Relaxed crystal structures

BaCuH3 (P63mc), relaxed in r2SCAN:
{"group": "P6_3mc", "cell": {"a": 5.594, "c": 5.051}, "sites": [["Ba", "2b", "1/3", "2/3", 0], ["Cu", "2a", 0, 0, 0.1042], ["H", "6c", 0.1661, 0.8339, 0.56]]}

Li2BaSrH6 (P4/mmm), relaxed in r2SCAN:
{"group": "P4/mmm", "cell": {"a": 3.897, "c": 7.815}, "sites": [["Ba", "1a", 0, 0, 0], ["Sr", "1b", 0, 0, 0.5], ["Li", "2h", 0.5, 0.5, 0.2619], ["H", "1c", 0.5, 0.5, 0], ["H", "1d", 0.5, 0.5, 0.5], ["H", "4i", 0, 0.5, 0.2614]]}

BaY2H7 (I4/mmm), relaxed in r2SCAN:
{"group": "I4/mmm", "cell": {"a": 3.831, "c": 17.183}, "sites": [["Ba", "2a", 0, 0, 0], ["Y", "4e", 0, 0, 0.3297], ["H", "4d", 0, 0.5, 0.25], ["H", "8g", 0, 0.5, 0.1098], ["H", "2b", 0, 0, 0.5]]}

BaLa2H6 (I4/mmm), relaxed in r2SCAN:
{"group": "I4/mmm", "cell": {"a": 4.086, "c": 17.965}, "sites": [["Ba", "2a", 0, 0, 0], ["La", "4e", 0, 0, 0.3289], ["H", "4d", 0, 0.5, 0.25], ["H", "8g", 0, 0.5, 0.0967]]}

KBaScH6 (P-6m2), no spin, relaxed in r2SCAN:
{"group": "P-6m2", "cell": {"a": 6.143, "c": 3.738}, "sites": [["K", "1a", 0, 0, 0], ["Ba", "1d", "1/3", "2/3", 0.5], ["Sc", "1e", "2/3", "1/3", 0], ["H", "3j", 0.4875, 0.5125, 0], ["H", "3k", 0.7975, 0.2025, 0.5]]}

K2LiScH6 (Fm-3m), no spin, relaxed in r2SCAN:
{"group": "Fm-3m", "cell": {"a": 8.229}, "sites": [["K", "8c", 0.25, 0.25, 0.25], ["Li", "4b", 0.5, 0.5, 0.5], ["Sc", "4a", 0, 0, 0], ["H", "24e", 0.2423, 0, 0]]}

Li2Ba2Y3H12 (I4mm), relaxed in r2SCAN:
{"group": "I4mm", "cell": {"a": 3.817, "c": 31.885}, "sites": [["Y", "2a", 0, 0, 0], ["Y", "2a", 0, 0, 0.5756], ["Y", "2a", 0, 0, 0.1564], ["Ba", "2a", 0, 0, 0.7508], ["Ba", "2a", 0, 0, 0.8794], ["Li", "2a", 0, 0, 0.3156], ["Li", "2a", 0, 0, 0.4475], ["H", "4b", 0, 0.5, 0.0368], ["H", "4b", 0, 0.5, 0.1168], ["H", "4b", 0, 0.5, 0.1933], ["H", "4b", 0, 0.5, 0.3209], ["H", "4b", 0, 0.5, 0.4533], ["H", "2a", 0, 0, 0.2558], ["H", "2a", 0, 0, 0.3857]]}
